Relaxed point defects in GeSeSc2 (I41/amd)

Each is one defect in a periodic cell, named by the atoms that it adds and removes. Nearby atoms may have rearranged, and its site needn't be the most stable one. Unless it was free, the lattice is the bulk crystal's, which may come from another functional.

One Se vacancy (Ge12Sc24Se11, net moment 1 μB), relaxed in r2SCAN+rVV10:
47
Lattice="2.734 -8.202 -5.4952 2.734 8.202 -5.4952 8.202 -2.734 5.4952" pbc="T T T"
Sc 5.468 0 -8.369
Ge 5.467 -2.715 -8.215
Se 8.193 0 -8.243
Ge 5.468 2.715 -8.215
Sc 10.934 -2.74 -5.559
Se 5.472 -5.474 -5.494
Sc 5.468 -2.804 -5.529
Ge 2.752 -2.719 -5.493
Ge 8.187 -2.717 -5.497
Sc 8.271 0 -5.46
Ge 2.746 2.719 -5.494
Ge 8.184 2.716 -5.495
Sc 5.469 2.804 -5.527
Sc 2.742 -5.469 -5.437
Sc 8.207 -5.467 -5.429
Sc 2.727 5.469 -5.439
Sc 8.212 -8.201 -2.794
Sc 2.739 -2.725 -2.81
Se 5.465 -2.726 -2.751
Sc 8.187 -2.729 -2.812
Ge 2.752 0 -2.78
Ge 8.184 0 -2.775
Sc 2.744 2.726 -2.808
Sc 8.196 2.729 -2.804
Sc 5.464 -5.482 -2.683
Ge 8.202 -5.467 -2.742
Sc 10.94 -5.461 -2.69
Se 10.944 -2.733 -2.747
Sc 10.946 -0.007 -2.686
Se 5.467 2.726 -2.75
Se 10.936 2.732 -2.746
Sc 5.459 5.481 -2.686
Sc 5.468 0 -2.625
Sc 8.203 -5.469 -0.052
Sc 2.735 0 -0.069
Sc 8.202 0.007 -0.057
Se 8.213 -8.201 0.005
Se 2.729 -2.728 0
Se 8.191 -2.735 -0.009
Sc 10.865 -2.734 0.027
Ge 5.467 0 0.018
Se 8.202 2.734 0.001
Sc 5.459 -2.734 0.061
Ge 5.467 -2.734 2.746
Se 8.207 0.001 2.748
Sc 8.195 -2.735 2.79
Ge 8.206 -2.733 5.472
